Relaxed structures: Ba(110) on Ga-ended Ti2GaC(0001) (211 MAX structure)

The metal film is strained to fit the substrate, and the learned potential PET-MAD placed it. DFT then relaxed the substrate's upper half and the film's two nearest planes, with the rest of the film rigid.

The substrate's slab alone (26 C, 26 Ga and 52 Ti atoms), relaxed in r2SCAN+rVV10:
104
Lattice="-1.5306 7.9532 0 -12.2447 -5.3021 0 0 0 35.6414" pbc="T T F"
Ti -10.715 -4.419 5.5
Ti -12.245 -1.768 5.5
Ti -9.184 -1.768 5.5
Ti -6.123 -1.768 5.5
Ti -10.715 0.883 5.5
Ti -7.654 0.883 5.5
Ti -4.593 0.883 5.5
Ti -1.531 0.883 5.5
Ti -9.184 3.534 5.5
Ti -6.123 3.534 5.5
Ti -3.062 3.534 5.5
Ti -4.593 6.185 5.5
Ti -1.531 6.185 5.5
C -10.715 -2.652 6.615
C -7.654 -2.652 6.615
C -12.246 -0.001 6.615
C -9.185 -0.001 6.615
C -6.124 -0.001 6.615
C -3.062 0 6.615
C -0.001 -0.001 6.615
C -10.715 2.651 6.615
C -7.654 2.651 6.615
C -4.593 2.651 6.615
C -1.532 2.651 6.615
C -6.124 5.302 6.615
C -3.062 5.302 6.615
Ti -12.246 -3.535 7.781
Ti -9.185 -3.535 7.781
Ti -10.715 -0.884 7.781
Ti -7.654 -0.884 7.781
Ti -4.593 -0.884 7.781
Ti -12.246 1.767 7.781
Ti -9.185 1.767 7.781
Ti -6.124 1.767 7.781
Ti -3.062 1.767 7.781
Ti -7.654 4.418 7.781
Ti -4.593 4.418 7.781
Ti -1.532 4.418 7.781
Ti -3.062 7.069 7.781
Ga -10.714 -4.418 9.957
Ga -12.245 -1.767 9.957
Ga -9.184 -1.767 9.957
Ga -6.122 -1.767 9.957
Ga -10.714 0.884 9.957
Ga -7.653 0.884 9.957
Ga -4.592 0.884 9.957
Ga -1.531 0.884 9.957
Ga -9.184 3.535 9.957
Ga -6.122 3.535 9.957
Ga -3.061 3.535 9.957
Ga -4.592 6.186 9.957
Ga -1.531 6.186 9.957
Ti -7.648 -0.874 12.142
Ti -4.591 -0.897 12.125
Ti -6.141 1.774 12.144
Ti -3.052 1.766 12.139
Ti -4.601 4.413 12.14
Ti -1.523 4.403 12.149
Ti -3.058 7.05 12.134
Ti -12.237 -3.537 12.165
Ti -9.193 -3.53 12.171
Ti -10.72 -0.891 12.159
Ti -12.253 1.773 12.154
Ti -9.18 1.785 12.163
Ti -7.655 4.411 12.164
C -3.055 -0.015 13.242
C -10.722 -2.659 13.302
C -7.652 -2.635 13.281
C -12.248 -0.009 13.27
C -9.177 0.017 13.254
C -6.114 0.006 13.281
C -4.597 2.65 13.257
C -1.519 2.646 13.297
C -10.715 2.669 13.295
C -7.657 2.651 13.31
C -6.122 5.295 13.272
C -3.071 5.274 13.278
C -1.539 7.942 13.303
Ti -9.18 -1.726 14.416
Ti -6.103 -1.748 14.422
Ti -10.72 0.905 14.401
Ti -4.583 0.869 14.373
Ti -1.539 0.855 14.421
Ti -3.077 3.513 14.431
Ti -1.55 6.138 14.419
Ti -4.605 6.183 14.444
Ti -10.73 -4.438 14.492
Ti -12.243 -1.764 14.509
Ti -7.644 0.872 14.469
Ti -6.112 3.521 14.471
Ti -9.179 3.574 14.476
Ga -7.649 -1.764 16.619
Ga -4.158 -0.518 16.608
Ga -9.442 0.12 16.604
Ga -12.304 0.859 16.58
Ga -4.275 4.515 16.625
Ga -2.87 7.234 16.563
Ga -10.115 -2.884 16.671
Ga -5.462 1.824 16.663
Ga -0.461 1.826 16.674
Ga -7.992 2.407 16.73
Ga -10.538 2.729 16.747
Ga -1.691 4.164 16.701
Ga -6.94 4.91 16.691

The strained film alone (24 Ba atoms), relaxed in r2SCAN+rVV10:
24
Lattice="-1.5306 7.9532 0 -12.2447 -5.3021 0 0 0 35.6414" pbc="T T F"
Ba -10.466 -1.223 19.591
Ba -6.372 0.518 19.592
Ba -13.225 1.91 19.573
Ba -2.297 2.277 19.59
Ba -9.138 3.682 19.6
Ba -5.048 5.433 19.609
Ba -1.633 4.753 23.039
Ba -11.074 -3.65 23.068
Ba -6.994 -1.874 23.078
Ba -2.911 -0.108 23.078
Ba -9.796 1.212 23.053
Ba -5.72 2.977 23.057
Ba -10.423 -1.223 26.622
Ba -6.341 0.544 26.622
Ba -13.229 1.869 26.622
Ba -2.26 2.311 26.622
Ba -9.147 3.637 26.622
Ba -5.066 5.404 26.622
Ba -11.061 -3.654 30.164
Ba -6.979 -1.886 30.164
Ba -2.897 -0.119 30.164
Ba -9.785 1.207 30.164
Ba -5.703 2.974 30.164
Ba -1.622 4.741 30.164

The substrate's slab alone (26 C, 26 Ga and 52 Ti atoms), relaxed in r2SCAN+rVV10:
104
Lattice="-1.5306 7.9532 0 -12.2447 -5.3021 0 0 0 35.6414" pbc="T T F"
Ti -10.715 -4.419 5.5
Ti -12.245 -1.768 5.5
Ti -9.184 -1.768 5.5
Ti -6.123 -1.768 5.5
Ti -10.715 0.883 5.5
Ti -7.654 0.883 5.5
Ti -4.593 0.883 5.5
Ti -1.531 0.883 5.5
Ti -9.184 3.534 5.5
Ti -6.123 3.534 5.5
Ti -3.062 3.534 5.5
Ti -4.593 6.185 5.5
Ti -1.531 6.185 5.5
C -10.715 -2.652 6.615
C -7.654 -2.652 6.615
C -12.246 -0.001 6.615
C -9.185 -0.001 6.615
C -6.124 -0.001 6.615
C -3.062 0 6.615
C -0.001 -0.001 6.615
C -10.715 2.651 6.615
C -7.654 2.651 6.615
C -4.593 2.651 6.615
C -1.532 2.651 6.615
C -6.124 5.302 6.615
C -3.062 5.302 6.615
Ti -12.246 -3.535 7.781
Ti -9.185 -3.535 7.781
Ti -10.715 -0.884 7.781
Ti -7.654 -0.884 7.781
Ti -4.593 -0.884 7.781
Ti -12.246 1.767 7.781
Ti -9.185 1.767 7.781
Ti -6.124 1.767 7.781
Ti -3.062 1.767 7.781
Ti -7.654 4.418 7.781
Ti -4.593 4.418 7.781
Ti -1.532 4.418 7.781
Ti -3.062 7.069 7.781
Ga -10.714 -4.418 9.957
Ga -12.245 -1.767 9.957
Ga -9.184 -1.767 9.957
Ga -6.122 -1.767 9.957
Ga -10.714 0.884 9.957
Ga -7.653 0.884 9.957
Ga -4.592 0.884 9.957
Ga -1.531 0.884 9.957
Ga -9.184 3.535 9.957
Ga -6.122 3.535 9.957
Ga -3.061 3.535 9.957
Ga -4.592 6.186 9.957
Ga -1.531 6.186 9.957
Ti -12.245 -3.535 12.141
Ti -9.184 -3.535 12.141
Ti -10.714 -0.884 12.141
Ti -7.653 -0.884 12.141
Ti -4.592 -0.884 12.141
Ti -12.245 1.767 12.141
Ti -9.184 1.767 12.141
Ti -6.122 1.767 12.141
Ti -3.061 1.767 12.141
Ti -7.653 4.418 12.141
Ti -4.592 4.418 12.141
Ti -1.531 4.418 12.141
Ti -3.061 7.069 12.141
C -10.714 -2.651 13.272
C -7.653 -2.651 13.272
C -12.245 0 13.272
C -9.183 0 13.272
C -6.122 0 13.272
C -3.061 0 13.272
C 0 0 13.272
C -10.714 2.651 13.272
C -7.653 2.651 13.272
C -4.592 2.651 13.272
C -1.53 2.651 13.272
C -6.122 5.302 13.272
C -3.061 5.302 13.272
Ti -10.714 -4.419 14.435
Ti -12.244 -1.768 14.435
Ti -9.183 -1.768 14.435
Ti -6.122 -1.768 14.435
Ti -10.714 0.883 14.435
Ti -7.652 0.883 14.435
Ti -4.591 0.883 14.435
Ti -1.53 0.883 14.435
Ti -9.183 3.534 14.435
Ti -6.122 3.534 14.435
Ti -3.061 3.534 14.435
Ti -4.591 6.185 14.435
Ti -1.53 6.185 14.435
Ga -12.246 -3.535 16.573
Ga -9.184 -3.535 16.573
Ga -10.715 -0.884 16.573
Ga -7.654 -0.884 16.573
Ga -4.593 -0.884 16.573
Ga -12.246 1.767 16.573
Ga -9.184 1.767 16.573
Ga -6.123 1.767 16.573
Ga -3.062 1.767 16.573
Ga -7.654 4.418 16.573
Ga -4.593 4.418 16.573
Ga -1.532 4.418 16.573
Ga -3.062 7.069 16.573

The strained film alone (24 Ba atoms), relaxed in r2SCAN+rVV10:
24
Lattice="-1.5306 7.9532 0 -12.2447 -5.3021 0 0 0 35.6414" pbc="T T F"
Ba -10.488 -1.474 18.852
Ba -6.407 0.293 18.852
Ba -13.294 1.619 18.852
Ba -2.325 2.061 18.852
Ba -9.213 3.386 18.852
Ba -5.131 5.154 18.852
Ba -11.14 -3.912 22.285
Ba -7.058 -2.145 22.285
Ba -2.976 -0.377 22.285
Ba -9.864 0.948 22.285
Ba -5.782 2.716 22.285
Ba -1.701 4.483 22.285
Ba -10.499 -1.473 25.869
Ba -6.417 0.294 25.869
Ba -13.305 1.62 25.869
Ba -2.336 2.061 25.869
Ba -9.223 3.387 25.869
Ba -5.142 5.154 25.869
Ba -11.137 -3.903 29.411
Ba -7.055 -2.136 29.411
Ba -2.973 -0.369 29.411
Ba -9.861 0.957 29.411
Ba -5.779 2.724 29.411
Ba -1.698 4.492 29.411
